Relaxed structures: Ra2ScPtO6

In Ra2ScPtO6, one Pt atom in 4 was replaced by Ni or Ir. All runs used one cell of 40 atoms, in which the atoms and the lattice relaxed.

Ni substituting for Pt in Ra2ScPtO6 (Fm-3m), 1 in 4, spin-polarized, relaxed in r2SCAN:
{"group": "Pm-3m", "cell": {"a": 8.224}, "sites": [["Ni", "1a", 0, 0, 0], ["O", "6e", 0, 0, 0.2387], ["O", "6f", 0.242, 0.5, 0.5], ["O", "12h", 0, 0.2572, 0.5], ["Pt", "3c", 0, 0.5, 0.5], ["Ra", "8g", 0.2456, 0.2456, 0.2456], ["Sc", "1b", 0.5, 0.5, 0.5], ["Sc", "3d", 0, 0, 0.5]]}

Ni substituting for Pt in Ra2ScPtO6 (Fm-3m), 1 in 4, spin-polarized, relaxed in PBEsol:
{"group": "Pm-3m", "cell": {"a": 8.166}, "sites": [["Ni", "1a", 0, 0, 0], ["O", "6e", 0, 0, 0.2385], ["O", "6f", 0.2428, 0.5, 0.5], ["O", "12h", 0, 0.2566, 0.5], ["Pt", "3c", 0, 0.5, 0.5], ["Ra", "8g", 0.2457, 0.2457, 0.2457], ["Sc", "1b", 0.5, 0.5, 0.5], ["Sc", "3d", 0, 0, 0.5]]}

Ir substituting for Pt in Ra2ScPtO6 (Fm-3m), 1 in 4, spin-polarized, relaxed in r2SCAN:
{"group": "Pm-3m", "cell": {"a": 8.26}, "sites": [["Ir", "1a", 0, 0, 0], ["O", "6e", 0, 0, 0.236], ["O", "6f", 0.2436, 0.5, 0.5], ["O", "12h", 0, 0.2543, 0.5], ["Pt", "3c", 0, 0.5, 0.5], ["Ra", "8g", 0.2519, 0.2519, 0.2519], ["Sc", "1b", 0.5, 0.5, 0.5], ["Sc", "3d", 0, 0, 0.5]]}

Ir substituting for Pt in Ra2ScPtO6 (Fm-3m), 1 in 4, spin-polarized, relaxed in PBEsol (doubtful):
{"group": "Pm-3m", "cell": {"a": 8.198}, "sites": [["Ir", "1a", 0, 0, 0], ["O", "6e", 0, 0, 0.2373], ["O", "6f", 0.2442, 0.5, 0.5], ["O", "12h", 0, 0.2543, 0.5], ["Pt", "3c", 0, 0.5, 0.5], ["Ra", "8g", 0.2521, 0.2521, 0.2521], ["Sc", "1b", 0.5, 0.5, 0.5], ["Sc", "3d", 0, 0, 0.5]]}
